Relaxed structures from a DFT study of Cl at the Σ9 (114)[1-10] symmetric tilt grain boundary in fcc Cu

They can include metastable forms and reference structures, such as a clean host or a free molecule. Learned potentials proposed many of the starting structures, and made any amorphous part.

A bicrystal and its third vector (ClCu215), relaxed in r2SCAN:
216
Lattice="10.1135 0 0 5.0567 10.727 -0.0043 0.0001 -0.0094 23.0031" pbc="T T T"
Cu 5.689 7.992 0.038
Cu 8.222 7.992 0.038
Cu 10.748 7.989 0.037
Cu 13.277 7.989 0.037
Cu 3.163 4.633 0.59
Cu 5.69 4.631 0.593
Cu 8.222 4.631 0.593
Cu 10.749 4.633 0.591
Cu 0.636 0.577 1.021
Cu 3.162 0.577 1.021
Cu 5.693 0.579 1.024
Cu 8.219 0.579 1.024
Cu 4.429 6.591 1.568
Cu 6.956 6.597 1.57
Cu 9.483 6.591 1.568
Cu 12.013 6.592 1.568
Cu 4.429 9.211 2.005
Cu 6.956 9.211 2.004
Cu 9.483 9.211 2.005
Cu 12.013 9.213 2.005
Cu 3.163 2.743 2.14
Cu 5.692 2.744 2.144
Cu 8.22 2.744 2.144
Cu 10.749 2.743 2.141
Cu 3.166 5.027 3.007
Cu 5.697 5.029 3.01
Cu 8.215 5.029 3.01
Cu 10.746 5.027 3.007
Cu 1.899 0.835 3.161
Cu 4.427 0.839 3.162
Cu 6.956 0.841 3.165
Cu 9.485 0.839 3.162
Cu 10.746 7.464 3.55
Cu 13.279 7.464 3.55
Cu 5.693 7.462 3.559
Cu 8.218 7.462 3.559
Cu 1.899 3.257 4.216
Cu 4.429 3.261 4.22
Cu 6.956 3.262 4.224
Cu 9.482 3.261 4.22
Cu 5.693 9.758 4.292
Cu 8.219 9.758 4.292
Cu 10.747 9.763 4.288
Cu 13.278 9.763 4.288
Cu 4.442 5.717 5.013
Cu 6.956 5.721 5.039
Cu 9.469 5.717 5.013
Cu 12.013 5.716 5.012
Cu 3.162 1.414 5.248
Cu 10.75 1.414 5.248
Cu 5.692 1.415 5.253
Cu 8.219 1.415 5.253
Cu 4.439 8.035 5.714
Cu 6.956 8.031 5.734
Cu 9.473 8.035 5.714
Cu 12.013 8.041 5.703
Cu 3.166 3.938 6.246
Cu 10.746 3.938 6.246
Cu 5.692 3.947 6.258
Cu 8.22 3.947 6.258
Cu 6.956 10.345 6.435
Cu 9.473 10.362 6.425
Cu 12.013 10.363 6.434
Cu 14.553 10.362 6.425
Cu 3.2 6.291 7.086
Cu 10.712 6.291 7.086
Cu 5.693 6.31 7.195
Cu 8.219 6.31 7.194
Cu 1.899 2.075 7.276
Cu 4.428 2.092 7.283
Cu 6.956 2.101 7.287
Cu 9.484 2.092 7.283
Cu 10.696 8.674 7.819
Cu 13.33 8.674 7.819
Cu 5.7 8.605 7.909
Cu 8.212 8.604 7.909
Cu 12.013 4.439 8.336
Cu 4.421 4.508 8.365
Cu 6.956 4.51 8.36
Cu 9.49 4.508 8.365
Cu 0.638 0.303 8.467
Cu 3.161 0.302 8.467
Cu 5.686 0.323 8.468
Cu 8.226 0.323 8.468
Cl 12.014 7.033 9.291
Cu 3.168 2.57 9.373
Cu 5.693 2.596 9.378
Cu 8.218 2.596 9.378
Cu 10.744 2.57 9.374
Cu 4.51 6.847 9.539
Cu 9.402 6.847 9.539
Cu 6.956 6.859 9.508
Cu 6.956 9.459 9.909
Cu 9.48 9.465 9.911
Cu 12.013 9.533 9.942
Cu 14.546 9.465 9.911
Cu 5.689 4.748 10.521
Cu 8.223 4.748 10.521
Cu 3.181 4.655 10.578
Cu 10.731 4.655 10.578
Cu 0.644 0.676 10.9
Cu 3.155 0.676 10.9
Cu 5.683 0.685 10.903
Cu 8.229 0.685 10.903
Cu 5.69 8.131 11.503
Cu 8.222 8.13 11.503
Cu 1.899 2.677 11.586
Cu 4.434 2.664 11.591
Cu 6.956 2.7 11.566
Cu 9.478 2.664 11.591
Cu 10.732 8.212 11.603
Cu 13.293 8.212 11.603
Cu 4.408 6.113 12.104
Cu 6.956 6.098 12.117
Cu 9.504 6.113 12.104
Cu 12.013 6.096 12.152
Cu 6.956 10.148 12.56
Cu 9.473 10.18 12.577
Cu 12.013 10.193 12.581
Cu 14.553 10.18 12.577
Cu 3.165 4.118 13.101
Cu 5.691 4.13 13.087
Cu 8.221 4.13 13.087
Cu 10.747 4.118 13.101
Cu 3.16 1.509 13.559
Cu 5.694 1.521 13.56
Cu 8.218 1.521 13.56
Cu 10.752 1.509 13.559
Cu 4.445 7.981 13.7
Cu 6.956 7.978 13.679
Cu 9.467 7.981 13.7
Cu 12.013 7.986 13.71
Cu 4.43 5.688 14.539
Cu 6.956 5.689 14.538
Cu 9.482 5.688 14.539
Cu 12.013 5.683 14.558
Cu 5.695 9.887 14.702
Cu 8.217 9.887 14.702
Cu 10.745 9.892 14.705
Cu 13.281 9.892 14.705
Cu 1.899 3.254 15.1
Cu 4.427 3.259 15.093
Cu 6.956 3.261 15.094
Cu 9.485 3.259 15.093
Cu 1.899 0.961 15.837
Cu 4.426 0.966 15.838
Cu 6.956 0.967 15.835
Cu 9.486 0.966 15.838
Cu 5.695 7.452 15.76
Cu 8.217 7.452 15.76
Cu 10.745 7.452 15.764
Cu 13.281 7.452 15.764
Cu 3.167 4.983 16.562
Cu 5.694 4.984 16.56
Cu 8.218 4.984 16.561
Cu 10.745 4.983 16.562
Cu 4.429 9.308 16.777
Cu 6.956 9.308 16.779
Cu 9.483 9.308 16.777
Cu 12.013 9.306 16.774
Cu 3.162 2.673 17.272
Cu 5.691 2.676 17.269
Cu 8.221 2.676 17.269
Cu 10.75 2.673 17.272
Cu 4.43 6.755 17.776
Cu 6.956 6.755 17.773
Cu 9.482 6.755 17.775
Cu 12.013 6.753 17.774
Cu 0.635 0.36 17.973
Cu 3.163 0.36 17.973
Cu 5.692 0.36 17.969
Cu 8.219 0.36 17.969
Cu 4.427 4.384 18.705
Cu 6.956 4.384 18.71
Cu 9.484 4.384 18.705
Cu 12.013 4.384 18.706
Cu 5.692 8.608 18.791
Cu 8.22 8.608 18.791
Cu 10.749 8.607 18.787
Cu 13.277 8.607 18.787
Cu 1.899 2.09 19.439
Cu 4.428 2.091 19.437
Cu 6.956 2.091 19.435
Cu 9.484 2.091 19.437
Cu 3.164 6.182 19.853
Cu 5.693 6.18 19.856
Cu 8.219 6.18 19.856
Cu 10.748 6.182 19.853
Cu 6.956 10.378 19.983
Cu 9.486 10.379 19.982
Cu 12.013 10.38 19.982
Cu 14.539 10.379 19.982
Cu 4.427 8.095 20.862
Cu 6.956 8.092 20.864
Cu 9.485 8.095 20.862
Cu 12.013 8.094 20.861
Cu 3.163 3.831 20.998
Cu 5.691 3.832 20.998
Cu 8.221 3.832 20.998
Cu 10.749 3.831 20.998
Cu 0.634 1.214 21.422
Cu 3.164 1.214 21.422
Cu 5.693 1.217 21.421
Cu 8.219 1.217 21.421
Cu 4.427 5.931 21.988
Cu 6.956 5.932 21.994
Cu 9.484 5.931 21.988
Cu 12.013 5.931 21.986
Cu 6.956 9.987 22.401
Cu 9.486 9.989 22.403
Cu 12.013 9.988 22.403
Cu 14.539 9.989 22.403
Cu 1.899 2.595 22.966
Cu 4.428 2.596 22.967
Cu 6.956 2.595 22.967
Cu 9.484 2.596 22.967
